Relaxed structures from a DFT study of the hcp Ru(0001) / about 5 Å of melt-quenched TiN / hcp Ru(0001) junction

They can include metastable forms and reference structures, such as a clean host or a free molecule. Learned potentials proposed many of the starting structures, and made any amorphous part.

The stack (N17Ru120Ti17), relaxed in r2SCAN under constraints:
154
Lattice="9.3681 0 0 -4.6841 8.113 0 0 0 38" pbc="T T F"
Ru 3.123 0 6.5
Ru 7.807 0 6.5
Ru 0.781 1.352 6.5
Ru 5.465 1.352 6.5
Ru -1.561 2.704 6.5
Ru 3.123 2.704 6.5
Ru 0.781 4.057 6.5
Ru 5.465 4.057 6.5
Ru -1.561 5.409 6.5
Ru 3.123 5.409 6.5
Ru -3.903 6.761 6.5
Ru 0.781 6.761 6.5
Ru 0 0 8.631
Ru 4.684 0 8.631
Ru 2.342 1.352 8.631
Ru 7.026 1.352 8.631
Ru 0 2.704 8.631
Ru 4.684 2.704 8.631
Ru -2.342 4.057 8.631
Ru 2.342 4.057 8.631
Ru 0 5.409 8.631
Ru 4.684 5.409 8.631
Ru -2.342 6.761 8.631
Ru 2.342 6.761 8.631
Ru 3.134 0.004 10.747
Ru 5.454 1.342 10.744
Ru 0.771 1.36 10.728
Ru 5.447 4.067 10.733
Ru 0.783 6.756 10.74
Ru 5.442 6.753 10.746
Ru -1.551 2.707 10.758
Ru 3.125 2.721 10.759
Ru 0.777 4.063 10.758
Ru -1.548 5.405 10.757
Ru 3.115 5.41 10.785
Ru 3.128 8.093 10.757
Ru 7.021 1.338 12.805
Ru 2.335 1.364 12.816
Ru -2.362 6.768 12.808
Ru 0.027 0.002 12.912
Ru 0.007 2.715 12.922
Ru 4.703 2.703 12.874
Ru 7.007 4.057 12.855
Ru 0.009 5.415 12.931
Ru 4.66 5.418 12.926
Ru 0.009 8.105 12.929
Ru 2.33 4.062 12.977
Ru 2.34 6.75 12.967
Ru 7.756 2.707 14.941
Ru -1.624 5.402 14.916
Ru 3.116 0.016 14.964
Ru 7.863 0.028 14.979
Ru 3.186 2.666 14.971
Ru 5.474 4.03 15.013
Ru 0.79 1.367 15.059
Ru 5.47 1.372 15.064
Ru 0.659 4.055 15.105
Ru 0.739 6.775 15.078
Ru 5.448 6.763 15.069
Ru 3.119 5.391 15.156
N 7.124 1.314 16.323
N -2.256 6.724 16.322
N 2.386 1.432 16.361
Ti 2.293 3.471 17.174
Ti 4.993 5.339 17.233
Ti -0.694 5.499 17.221
Ti 2.479 7.189 17.179
Ti 4.143 0.45 17.333
Ti -0.585 2.219 17.281
N 0.423 3.917 17.349
N 3.033 5.321 17.335
N 0.563 6.93 17.315
Ti 5.99 2.641 17.434
Ti -3.309 8.109 17.543
N 7.531 3.046 18.62
N 4.882 3.844 18.591
N -0.021 0.981 18.699
N 5.454 1.166 18.671
N -3.599 6.431 18.729
N 2.89 0.545 18.878
N 2.323 3.173 19.171
N -1.138 5.575 19.159
N 2.675 7.4 19.162
Ti 3.013 5.044 19.419
Ti 0.058 4.048 19.639
Ti 6.482 4.481 19.643
Ti 0.778 7.154 19.631
Ti 7.274 1.331 19.69
Ti 4.166 2.261 19.708
Ti 1.454 1.6 19.945
Ti 4.488 7.368 19.919
Ti -2.075 7.087 19.984
N 1.283 5.397 20.14
N 4.268 5.526 20.907
Ru 8.274 1.381 22.009
Ru 5.915 2.733 21.998
Ru 5.94 5.499 22.024
Ru 1.221 0.084 22.114
Ru 5.872 0.103 22.079
Ru 3.506 1.409 22.082
Ru -1.161 4.083 22.09
Ru 3.564 4.077 22.087
Ru 1.167 5.459 22.134
Ru 1.156 2.789 22.154
Ru -1.05 6.842 22.177
Ru 3.515 6.833 22.236
Ru 4.328 0.077 24.245
Ru 9.005 0.076 24.244
Ru 6.677 1.424 24.209
Ru -0.373 2.763 24.232
Ru 4.339 2.766 24.177
Ru 2.011 4.117 24.212
Ru 6.648 4.118 24.188
Ru -0.38 5.446 24.24
Ru -2.699 6.812 24.225
Ru 1.95 6.848 24.242
Ru 1.987 1.428 24.252
Ru 4.327 5.463 24.294
Ru 5.886 0.078 26.349
Ru 3.543 1.428 26.348
Ru 8.222 1.416 26.347
Ru 1.201 2.776 26.345
Ru -1.155 4.117 26.348
Ru -1.144 6.823 26.348
Ru 1.201 0.065 26.365
Ru 5.884 2.768 26.358
Ru 3.543 4.108 26.36
Ru 1.192 5.467 26.355
Ru 5.893 5.468 26.355
Ru 3.535 6.829 26.364
Ru 4.317 0.065 28.485
Ru 9.001 0.065 28.485
Ru 1.975 1.417 28.485
Ru 6.659 1.417 28.485
Ru -0.367 2.769 28.485
Ru 4.317 2.769 28.485
Ru 1.975 4.121 28.485
Ru 6.659 4.121 28.485
Ru -0.367 5.474 28.485
Ru 4.317 5.474 28.485
Ru -2.709 6.826 28.485
Ru 1.975 6.826 28.485
Ru 1.194 0.065 30.616
Ru 5.878 0.065 30.616
Ru 3.536 1.417 30.616
Ru 8.22 1.417 30.616
Ru 1.194 2.769 30.616
Ru 5.878 2.769 30.616
Ru -1.148 4.121 30.616
Ru 3.536 4.121 30.616
Ru 1.194 5.474 30.616
Ru 5.878 5.474 30.616
Ru -1.148 6.826 30.616
Ru 3.536 6.826 30.616

The stack (N17Ru120Ti17), relaxed in r2SCAN under constraints:
154
Lattice="9.3681 0 0 -4.6841 8.113 0 0 0 38" pbc="T T F"
Ru 3.123 0 6.5
Ru 7.807 0 6.5
Ru 0.781 1.352 6.5
Ru 5.465 1.352 6.5
Ru -1.561 2.704 6.5
Ru 3.123 2.704 6.5
Ru 0.781 4.057 6.5
Ru 5.465 4.057 6.5
Ru -1.561 5.409 6.5
Ru 3.123 5.409 6.5
Ru -3.903 6.761 6.5
Ru 0.781 6.761 6.5
Ru 0 0 8.631
Ru 4.684 0 8.631
Ru 2.342 1.352 8.631
Ru 7.026 1.352 8.631
Ru 0 2.704 8.631
Ru 4.684 2.704 8.631
Ru -2.342 4.057 8.631
Ru 2.342 4.057 8.631
Ru 0 5.409 8.631
Ru 4.684 5.409 8.631
Ru -2.342 6.761 8.631
Ru 2.342 6.761 8.631
Ru 3.112 2.687 10.742
Ru 5.447 4.057 10.744
Ru -1.566 5.428 10.737
Ru 3.116 5.423 10.739
Ru -3.909 6.78 10.749
Ru 3.124 0.003 10.771
Ru 0.781 1.333 10.762
Ru 5.458 1.342 10.766
Ru 7.799 2.686 10.753
Ru 0.777 4.056 10.751
Ru 0.798 6.792 10.772
Ru 3.126 8.11 10.758
Ru 7.004 4.048 12.793
Ru 2.349 4.053 12.841
Ru 4.681 5.439 12.84
Ru 0.02 5.459 12.81
Ru 2.35 1.327 12.936
Ru 7.008 1.335 12.926
Ru -0.014 2.68 12.851
Ru 4.67 2.696 12.868
Ru -2.38 6.805 12.887
Ru 2.352 6.777 12.959
Ru -0.016 8.111 12.993
Ru 4.683 8.098 13.014
Ru -1.51 5.374 14.828
Ru 5.475 4.013 14.924
Ru 0.727 4.093 14.857
Ru 5.445 1.411 15.022
Ru 3.124 2.696 15.01
Ru -1.599 2.776 14.951
Ru 3.09 5.327 14.958
Ru 0.807 1.479 15.053
Ru 7.731 0.085 15.155
Ru 0.831 6.739 15.194
Ru -3.864 6.752 15.181
Ru -1.548 8.056 15.217
N 4.658 5.268 16.21
N -0.763 4.162 16.335
N -2.628 7.363 17.054
Ti 0.151 0.113 17.158
Ti -1.01 6.11 17.244
N 7.56 0.43 17.347
N 0.771 1.948 17.278
Ti 1.325 3.92 17.335
Ti 3.024 6.158 17.334
Ti 5.66 0.247 17.391
Ti 2.691 1.22 17.352
Ti 4.768 3.48 17.388
N 1.001 6.266 17.396
Ti -1.286 2.617 17.544
N 3.182 4.334 18.308
N 4.37 1.694 18.439
N 6.49 3.464 18.376
N 4.421 6.912 18.635
N 0.021 4.013 18.887
N -1.158 6.373 19.294
Ti -3.098 7.054 19.283
N 2.044 0.926 19.647
Ti 0.776 5.896 19.609
N 1.223 8.052 19.721
Ti 3.148 8.051 19.716
Ti 5.969 2.065 19.76
Ti 0.511 2.317 19.812
Ti 3.1 2.786 19.775
Ti -1.765 4.461 19.842
Ti 3.931 0.168 19.894
N 8.025 1.845 19.858
Ti 3.994 5.408 19.901
N 5.896 5.404 20.175
N 2.245 4.339 20.735
Ru 1.551 0.293 21.86
Ru 6.102 0.165 22.002
Ru -0.914 1.596 21.986
Ru 3.9 1.601 22.094
Ru 1.496 2.968 22.098
Ru 6.193 2.987 22.137
Ru -3.228 5.607 22.131
Ru 1.517 5.631 22.108
Ru -0.826 6.911 22.142
Ru 3.859 7.022 22.079
Ru 3.82 4.223 22.165
Ru -0.84 4.291 22.16
Ru 3.038 0.229 24.144
Ru -3.95 7.034 24.144
Ru 7.742 0.221 24.166
Ru 0.709 1.55 24.161
Ru 5.419 1.578 24.185
Ru -1.61 2.911 24.198
Ru 5.41 4.283 24.245
Ru -1.622 5.625 24.234
Ru 3.074 5.665 24.238
Ru 0.707 7.002 24.198
Ru 3.069 2.901 24.278
Ru 0.734 4.299 24.259
Ru 1.512 0.232 26.328
Ru 6.2 0.229 26.337
Ru -0.829 1.569 26.324
Ru 3.861 1.556 26.336
Ru 1.498 2.911 26.333
Ru 6.197 2.93 26.338
Ru -0.839 4.279 26.344
Ru 3.853 4.288 26.339
Ru 1.51 5.65 26.342
Ru -3.184 5.651 26.337
Ru -0.837 6.997 26.332
Ru 3.863 7.003 26.33
Ru 3.076 0.229 28.463
Ru 7.76 0.229 28.463
Ru 0.734 1.582 28.463
Ru 5.418 1.582 28.463
Ru -1.608 2.934 28.463
Ru 3.076 2.934 28.463
Ru 0.734 4.286 28.463
Ru 5.418 4.286 28.463
Ru -1.608 5.638 28.463
Ru 3.076 5.638 28.463
Ru -3.95 6.99 28.463
Ru 0.734 6.99 28.463
Ru 1.514 0.229 30.594
Ru 6.198 0.229 30.594
Ru -0.828 1.582 30.594
Ru 3.856 1.582 30.594
Ru 1.514 2.934 30.594
Ru 6.198 2.934 30.594
Ru -0.828 4.286 30.594
Ru 3.856 4.286 30.594
Ru -3.17 5.638 30.594
Ru 1.514 5.638 30.594
Ru -0.828 6.99 30.594
Ru 3.856 6.99 30.594

The stack (N17Ru120Ti17), relaxed in r2SCAN under constraints:
154
Lattice="9.3681 0 0 -4.6841 8.113 0 0 0 38" pbc="T T F"
Ru 3.123 0 6.5
Ru 7.807 0 6.5
Ru 0.781 1.352 6.5
Ru 5.465 1.352 6.5
Ru -1.561 2.704 6.5
Ru 3.123 2.704 6.5
Ru 0.781 4.057 6.5
Ru 5.465 4.057 6.5
Ru -1.561 5.409 6.5
Ru 3.123 5.409 6.5
Ru -3.903 6.761 6.5
Ru 0.781 6.761 6.5
Ru 0 0 8.631
Ru 4.684 0 8.631
Ru 2.342 1.352 8.631
Ru 7.026 1.352 8.631
Ru 0 2.704 8.631
Ru 4.684 2.704 8.631
Ru -2.342 4.057 8.631
Ru 2.342 4.057 8.631
Ru 0 5.409 8.631
Ru 4.684 5.409 8.631
Ru -2.342 6.761 8.631
Ru 2.342 6.761 8.631
Ru 3.126 0.001 10.75
Ru 7.798 2.698 10.745
Ru 0.777 4.061 10.748
Ru 3.127 5.413 10.743
Ru 7.797 0.001 10.771
Ru 0.782 1.351 10.764
Ru 5.461 1.353 10.774
Ru 3.126 2.71 10.768
Ru 5.471 4.051 10.777
Ru -1.57 5.406 10.76
Ru -3.892 6.759 10.767
Ru 0.771 6.77 10.767
Ru -0.02 5.412 12.845
Ru -0.003 0.011 12.87
Ru 4.664 0.011 12.927
Ru 2.366 1.344 12.864
Ru 7.009 1.361 12.905
Ru 0.003 2.712 12.851
Ru 4.663 2.701 12.914
Ru 2.337 4.047 12.871
Ru -2.313 4.074 12.943
Ru 4.687 5.407 12.864
Ru 2.314 6.748 12.891
Ru -2.295 6.764 12.908
Ru -3.841 6.774 14.917
Ru 0.801 1.377 14.96
Ru -1.5 2.629 14.999
Ru 3.053 2.705 15.036
Ru 0.808 4.017 15.001
Ru 5.449 4.093 14.977
Ru 3.142 5.41 14.984
Ru 0.766 6.795 15.031
Ru 3.081 8.072 14.988
Ru 3.095 0.056 15.124
Ru 5.479 1.367 15.068
Ru -1.611 5.409 15.151
N 0.033 5.362 16.256
N 3.19 6.596 16.697
Ti -0.008 0.013 17.096
N 5.759 1.787 17.113
Ti 6.907 3.33 17.12
Ti 4.768 5.41 17.12
Ti 6.578 0.067 17.374
Ti 4.018 2.534 17.388
Ti 0.665 2.762 17.381
Ti 1.658 5.424 17.361
Ti -2.032 7.756 17.836
N -3.727 6.757 18.184
N 1.217 1.075 18.275
N -0.934 3.228 18.348
N 1.945 3.725 18.545
N 4.941 4.012 18.576
N 1.119 6.881 18.551
N 8.067 0.322 18.662
N 3.754 1.119 18.897
N -1.446 6.219 19.098
Ti -0.557 4.694 19.729
Ti 6.092 5.489 19.724
Ti 2.182 2.01 19.753
Ti -4.345 8.001 19.829
Ti 7.795 1.949 19.852
Ti 3.267 4.489 19.85
Ti 5.078 2.496 20.008
Ti 2.42 7.232 20.031
Ti -0.266 7.622 20.005
N 4.112 6.18 20.179
N 6.124 0.915 20.334
N 7.002 3.761 20.405
N 0.084 1.669 20.841
N 0.67 5.833 20.965
Ru 1.509 4.391 22.141
Ru 8.509 0.377 22.233
Ru 3.75 3.047 22.153
Ru -0.845 3.12 22.204
Ru 6.187 4.362 22.207
Ru 3.881 5.828 22.227
Ru -3.153 7.061 22.234
Ru 3.785 0.407 22.32
Ru 6.141 1.603 22.305
Ru 1.492 1.674 22.26
Ru -0.885 5.789 22.297
Ru 1.415 7.11 22.38
Ru 0.699 3.084 24.331
Ru -1.666 4.412 24.345
Ru 3.019 4.433 24.317
Ru 5.375 5.772 24.344
Ru 0.689 0.343 24.389
Ru 5.351 0.374 24.405
Ru 3.028 1.735 24.43
Ru 7.721 1.725 24.391
Ru 5.342 3.072 24.351
Ru 0.68 5.733 24.436
Ru -1.671 7.137 24.387
Ru 3.038 7.111 24.376
Ru 3.799 0.369 26.53
Ru 8.479 0.365 26.493
Ru 1.455 1.722 26.497
Ru 6.149 1.723 26.509
Ru -0.878 3.071 26.509
Ru 3.802 3.085 26.495
Ru 1.472 4.408 26.51
Ru 6.142 4.421 26.495
Ru -0.889 5.769 26.509
Ru 3.813 5.77 26.524
Ru -3.227 7.111 26.508
Ru 1.465 7.123 26.51
Ru 0.682 0.365 28.634
Ru 5.366 0.365 28.634
Ru 3.024 1.717 28.634
Ru 7.708 1.717 28.634
Ru 0.682 3.07 28.634
Ru 5.366 3.07 28.634
Ru -1.66 4.422 28.634
Ru 3.024 4.422 28.634
Ru 0.682 5.774 28.634
Ru 5.366 5.774 28.634
Ru -1.66 7.126 28.634
Ru 3.024 7.126 28.634
Ru 3.805 0.365 30.765
Ru 8.489 0.365 30.765
Ru 1.463 1.717 30.765
Ru 6.147 1.717 30.765
Ru -0.879 3.07 30.765
Ru 3.805 3.07 30.765
Ru 1.463 4.422 30.765
Ru 6.147 4.422 30.765
Ru -0.879 5.774 30.765
Ru 3.805 5.774 30.765
Ru -3.221 7.126 30.765
Ru 1.463 7.126 30.765

One of the parted halves (Ru60), relaxed in r2SCAN with the first 24 atoms held:
60
Lattice="9.3681 0 0 -4.6841 8.113 0 0 0 38" pbc="T T F"
Ru 3.123 0 6.5
Ru 7.807 0 6.5
Ru 0.781 1.352 6.5
Ru 5.465 1.352 6.5
Ru -1.561 2.704 6.5
Ru 3.123 2.704 6.5
Ru 0.781 4.057 6.5
Ru 5.465 4.057 6.5
Ru -1.561 5.409 6.5
Ru 3.123 5.409 6.5
Ru -3.903 6.761 6.5
Ru 0.781 6.761 6.5
Ru 0 0 8.631
Ru 4.684 0 8.631
Ru 2.342 1.352 8.631
Ru 7.026 1.352 8.631
Ru 0 2.704 8.631
Ru 4.684 2.704 8.631
Ru -2.342 4.057 8.631
Ru 2.342 4.057 8.631
Ru 0 5.409 8.631
Ru 4.684 5.409 8.631
Ru -2.342 6.761 8.631
Ru 2.342 6.761 8.631
Ru 3.118 0 10.762
Ru 7.802 0 10.762
Ru 0.776 1.352 10.762
Ru 5.46 1.353 10.762
Ru 3.118 2.705 10.762
Ru 7.802 2.705 10.762
Ru 0.776 4.057 10.762
Ru 5.46 4.057 10.762
Ru -1.566 5.409 10.762
Ru 3.118 5.409 10.762
Ru 0.776 6.761 10.762
Ru 5.46 6.761 10.762
Ru 4.682 0 12.909
Ru 9.366 0.001 12.909
Ru 2.34 1.353 12.909
Ru 7.024 1.353 12.909
Ru -0.002 2.705 12.909
Ru 4.682 2.705 12.909
Ru 2.34 4.057 12.909
Ru 7.024 4.057 12.909
Ru -0.002 5.409 12.909
Ru 4.682 5.409 12.909
Ru -2.344 6.761 12.909
Ru 2.34 6.761 12.909
Ru 3.119 0.001 14.959
Ru 7.804 0.001 14.959
Ru 0.777 1.353 14.959
Ru 5.461 1.353 14.959
Ru 3.12 2.705 14.959
Ru 7.803 2.705 14.959
Ru 0.777 4.057 14.959
Ru 5.461 4.057 14.959
Ru -1.565 5.409 14.959
Ru 3.119 5.409 14.96
Ru 0.777 6.762 14.959
Ru 5.461 6.761 14.959

One of the parted halves (N17Ru60Ti17), relaxed in r2SCAN with the first 24 atoms held:
94
Lattice="9.3681 0 0 -4.6841 8.113 0 0 0 38" pbc="T T F"
Ru 4.317 0.065 28.485
Ru 9.001 0.065 28.485
Ru 1.975 1.417 28.485
Ru 6.659 1.417 28.485
Ru -0.367 2.769 28.485
Ru 4.317 2.769 28.485
Ru 1.975 4.121 28.485
Ru 6.659 4.121 28.485
Ru -0.367 5.474 28.485
Ru 4.317 5.474 28.485
Ru -2.709 6.826 28.485
Ru 1.975 6.826 28.485
Ru 1.194 0.065 30.616
Ru 5.878 0.065 30.616
Ru 3.536 1.417 30.616
Ru 8.22 1.417 30.616
Ru 1.194 2.769 30.616
Ru 5.878 2.769 30.616
Ru -1.148 4.121 30.616
Ru 3.536 4.121 30.616
Ru 1.194 5.474 30.616
Ru 5.878 5.474 30.616
Ru -1.148 6.826 30.616
Ru 3.536 6.826 30.616
N -2.513 6.043 16.541
N 7.589 0.967 16.574
N 2.443 1.553 16.663
N 0.475 6.983 17.145
Ti 4.091 0.613 17.189
Ti 2.269 3.432 17.193
N 0.378 3.787 17.203
N 3.178 5.359 17.193
Ti -0.763 5.501 17.151
Ti 2.401 7.232 17.243
Ti -0.311 1.892 17.401
Ti 5.175 5.295 17.358
Ti 6.335 2.18 17.507
Ti -2.859 7.776 17.595
N 5.246 3.662 18.265
N 0.417 0.714 18.649
N 5.524 1.033 18.713
N 7.785 2.693 18.743
N 5.74 6.264 18.864
N 3.196 0.211 18.991
N -1.087 5.43 19.038
N 2.447 3.2 19.083
N 2.681 7.323 19.113
Ti 2.922 5.178 19.435
Ti 0.477 7.176 19.45
Ti 0.234 3.924 19.511
Ti 6.682 4.181 19.605
Ti 4.318 2.28 19.739
Ti 1.704 1.49 19.942
Ti 4.534 7.364 19.937
Ti 7.143 1.14 19.99
N 1.214 5.45 20.094
Ti -2.098 6.807 20.142
N 4.21 5.532 20.911
Ru 5.906 2.758 21.91
Ru 5.902 5.467 22.019
Ru 1.23 0.086 22.105
Ru 5.851 0.083 22.113
Ru 3.532 1.432 22.087
Ru 8.318 1.386 22.065
Ru 1.146 2.787 22.108
Ru -1.143 4.114 22.098
Ru 3.546 4.075 22.076
Ru 1.164 5.471 22.106
Ru -1.015 6.847 22.208
Ru 3.495 6.852 22.227
Ru 1.986 1.433 24.244
Ru 6.668 1.427 24.207
Ru -0.37 2.773 24.239
Ru 4.333 2.773 24.184
Ru 2.002 4.119 24.186
Ru 6.65 4.117 24.165
Ru -0.376 5.444 24.247
Ru -2.711 6.808 24.217
Ru 4.322 0.094 24.276
Ru 8.998 0.075 24.25
Ru 4.323 5.463 24.282
Ru 1.949 6.844 24.251
Ru 1.201 2.777 26.343
Ru -1.15 6.821 26.35
Ru 1.202 0.065 26.365
Ru 5.887 0.076 26.359
Ru 3.538 1.433 26.358
Ru 8.222 1.419 26.35
Ru 5.883 2.772 26.353
Ru -1.16 4.119 26.358
Ru 3.54 4.108 26.357
Ru 1.194 5.465 26.36
Ru 5.892 5.465 26.358
Ru 3.534 6.827 26.369

One of the parted halves (N17Ru60Ti17), relaxed in r2SCAN with the first 24 atoms held:
94
Lattice="9.3681 0 0 -4.6841 8.113 0 0 0 38" pbc="T T F"
Ru 3.123 0 6.5
Ru 7.807 0 6.5
Ru 0.781 1.352 6.5
Ru 5.465 1.352 6.5
Ru -1.561 2.704 6.5
Ru 3.123 2.704 6.5
Ru 0.781 4.057 6.5
Ru 5.465 4.057 6.5
Ru -1.561 5.409 6.5
Ru 3.123 5.409 6.5
Ru -3.903 6.761 6.5
Ru 0.781 6.761 6.5
Ru 0 0 8.631
Ru 4.684 0 8.631
Ru 2.342 1.352 8.631
Ru 7.026 1.352 8.631
Ru 0 2.704 8.631
Ru 4.684 2.704 8.631
Ru -2.342 4.057 8.631
Ru 2.342 4.057 8.631
Ru 0 5.409 8.631
Ru 4.684 5.409 8.631
Ru -2.342 6.761 8.631
Ru 2.342 6.761 8.631
Ru 3.119 2.688 10.744
Ru 5.453 4.053 10.743
Ru -1.565 5.421 10.747
Ru 3.113 5.419 10.745
Ru -3.909 6.783 10.742
Ru 3.122 0.006 10.771
Ru 7.808 0.005 10.755
Ru 0.777 1.332 10.778
Ru 5.462 1.353 10.766
Ru 7.804 2.689 10.761
Ru 0.777 4.052 10.755
Ru 0.788 6.774 10.768
Ru 2.336 4.046 12.848
Ru 7 4.059 12.806
Ru -0.009 5.432 12.836
Ru 4.694 5.428 12.805
Ru 4.688 0.009 12.938
Ru 2.318 1.335 12.932
Ru 7.021 1.338 12.926
Ru 0.009 2.676 12.872
Ru 4.674 2.709 12.898
Ru -2.361 6.773 12.888
Ru 2.341 6.778 12.935
Ru 9.365 0 13.014
Ru -1.566 2.789 14.922
Ru 0.761 4.079 14.903
Ru 3.129 5.361 14.922
Ru 5.469 1.413 15.034
Ru 3.104 2.728 14.988
Ru 5.448 4.101 14.963
Ru -1.517 5.366 15.003
Ru 0.756 6.756 15.018
Ru -3.866 6.755 15.053
Ru -1.498 8.034 15.061
Ru 7.727 0.018 15.167
Ru 0.753 1.361 15.209
N -0.748 4.053 16.433
N 4.624 5.489 16.378
Ti 2.648 1.163 17.102
Ti 2.671 5.993 17.244
Ti 5.502 0.13 17.334
Ti 7.764 2.004 17.291
Ti 4.559 3.48 17.253
N 2.904 8.025 17.35
Ti -1.23 6.261 17.351
Ti -4.38 7.657 17.392
N 0.583 1.631 17.46
Ti 0.916 3.77 17.493
N 0.746 6.049 17.664
N 6.45 3.351 17.978
N 4.236 1.656 18.2
N -2.482 7.611 18.196
N 2.979 4.245 18.363
Ti 7.454 0.02 19.378
Ti 5.733 2.167 19.431
Ti -1.72 4.068 19.407
Ti 0.401 1.5 19.468
N 0.403 3.728 19.462
Ti 3.522 0.313 19.57
N 7.787 1.922 19.611
N 5.553 0.016 19.749
Ti 3.911 5.506 19.748
Ti 0.751 6.058 19.667
N 4.594 7.478 19.697
N -1.149 6.122 19.79
Ti -3.032 6.531 19.904
Ti 2.154 3.518 20.069
N 5.749 4.7 20.086
N 2.195 1.509 20.379
N 2.348 5.288 20.782

One of the parted halves (N17Ru60Ti17), relaxed in r2SCAN with the first 24 atoms held:
94
Lattice="9.3681 0 0 -4.6841 8.113 0 0 0 38" pbc="T T F"
Ru 3.123 0 6.5
Ru 7.807 0 6.5
Ru 0.781 1.352 6.5
Ru 5.465 1.352 6.5
Ru -1.561 2.704 6.5
Ru 3.123 2.704 6.5
Ru 0.781 4.057 6.5
Ru 5.465 4.057 6.5
Ru -1.561 5.409 6.5
Ru 3.123 5.409 6.5
Ru -3.903 6.761 6.5
Ru 0.781 6.761 6.5
Ru 0 0 8.631
Ru 4.684 0 8.631
Ru 2.342 1.352 8.631
Ru 7.026 1.352 8.631
Ru 0 2.704 8.631
Ru 4.684 2.704 8.631
Ru -2.342 4.057 8.631
Ru 2.342 4.057 8.631
Ru 0 5.409 8.631
Ru 4.684 5.409 8.631
Ru -2.342 6.761 8.631
Ru 2.342 6.761 8.631
Ru 3.121 -0.001 10.744
Ru 7.795 2.704 10.749
Ru 0.773 4.059 10.749
Ru 3.129 5.41 10.742
Ru 0.779 1.359 10.762
Ru 5.462 1.355 10.769
Ru 3.123 2.712 10.764
Ru 5.475 4.056 10.783
Ru -1.573 5.402 10.761
Ru -3.897 6.753 10.766
Ru 0.773 6.767 10.758
Ru 3.11 8.112 10.768
Ru -0.023 5.419 12.84
Ru -0.005 0.011 12.859
Ru 4.669 0.015 12.909
Ru 2.369 1.346 12.857
Ru 7.01 1.37 12.896
Ru -0.015 2.722 12.87
Ru 4.674 2.71 12.895
Ru 2.344 4.046 12.886
Ru 4.68 5.4 12.884
Ru 2.314 6.737 12.88
Ru -2.301 6.766 12.901
Ru -2.317 4.068 12.979
Ru 0.816 1.379 14.913
Ru -3.851 6.765 14.904
Ru 5.422 1.35 15.011
Ru 3.095 2.7 15.034
Ru 0.806 4.05 14.993
Ru 3.136 5.412 15.012
Ru 0.767 6.802 15.006
Ru 3.09 8.058 14.967
Ru 3.101 0.062 15.12
Ru 7.836 2.596 15.105
Ru 5.442 4.056 15.058
Ru -1.59 5.432 15.147
N 0.051 5.409 16.282
N 3.132 6.685 16.71
Ti 0.061 0.06 16.996
Ti 6.619 0.517 17.247
Ti 0.76 2.889 17.223
Ti 7.105 3.567 17.165
Ti 4.713 5.493 17.161
Ti 4.144 2.682 17.481
Ti 1.569 5.696 17.533
Ti -1.966 7.845 17.912
N 1.325 1.141 18.068
N 6.125 2.203 18.139
N -3.615 6.768 18.183
N 2.192 3.695 18.287
N 0.893 7.413 18.265
N -0.701 3.566 18.407
N 8.166 0.441 18.612
N 4.757 4.246 18.735
N 3.716 1.268 19.192
Ti 2.031 2.179 19.558
N -1.58 6.455 19.68
Ti -4.342 8.075 19.68
Ti 7.931 2.129 19.76
Ti 3.038 4.818 19.797
Ti 5.892 5.437 19.772
Ti 5.329 2.538 19.922
Ti -0.652 4.844 19.909
Ti 2.464 7.404 19.915
Ti -0.043 7.758 19.851
N 1.219 5.668 20.093
N 6.98 3.809 20.44
N 4.222 6.358 20.442
N 0.331 1.708 20.517
N 6.224 0.844 20.574

One of the parted halves (Ru60), relaxed in r2SCAN with the first 24 atoms held:
60
Lattice="9.3681 0 0 -4.6841 8.113 0 0 0 38" pbc="T T F"
Ru 0.682 0.365 28.634
Ru 5.366 0.365 28.634
Ru 3.024 1.717 28.634
Ru 7.708 1.717 28.634
Ru 0.682 3.07 28.634
Ru 5.366 3.07 28.634
Ru -1.66 4.422 28.634
Ru 3.024 4.422 28.634
Ru 0.682 5.774 28.634
Ru 5.366 5.774 28.634
Ru -1.66 7.126 28.634
Ru 3.024 7.126 28.634
Ru 3.805 0.365 30.765
Ru 8.489 0.365 30.765
Ru 1.463 1.717 30.765
Ru 6.147 1.717 30.765
Ru -0.879 3.07 30.765
Ru 3.805 3.07 30.765
Ru 1.463 4.422 30.765
Ru 6.147 4.422 30.765
Ru -0.879 5.774 30.765
Ru 3.805 5.774 30.765
Ru -3.221 7.126 30.765
Ru 1.463 7.126 30.765
Ru 3.802 0.364 22.306
Ru 8.486 0.364 22.305
Ru 1.46 1.715 22.306
Ru 6.144 1.716 22.305
Ru -0.882 3.068 22.305
Ru 3.802 3.069 22.305
Ru 1.46 4.42 22.305
Ru 6.144 4.42 22.305
Ru -0.882 5.773 22.306
Ru 3.802 5.773 22.305
Ru -3.224 7.124 22.306
Ru 1.46 7.124 22.305
Ru 0.681 0.364 24.356
Ru 5.365 0.364 24.356
Ru 3.023 1.716 24.356
Ru 7.707 1.716 24.356
Ru 0.681 3.068 24.356
Ru 5.365 3.068 24.356
Ru -1.661 4.421 24.356
Ru 3.023 4.421 24.356
Ru 0.681 5.773 24.356
Ru 5.365 5.773 24.356
Ru -1.661 7.125 24.356
Ru 3.023 7.125 24.356
Ru 3.8 0.365 26.503
Ru 8.484 0.365 26.503
Ru 1.458 1.717 26.503
Ru 6.142 1.717 26.503
Ru -0.884 3.069 26.503
Ru 3.8 3.069 26.503
Ru 1.458 4.421 26.503
Ru 6.142 4.421 26.503
Ru -0.884 5.773 26.503
Ru 3.8 5.773 26.503
Ru -3.226 7.125 26.503
Ru 1.458 7.125 26.503
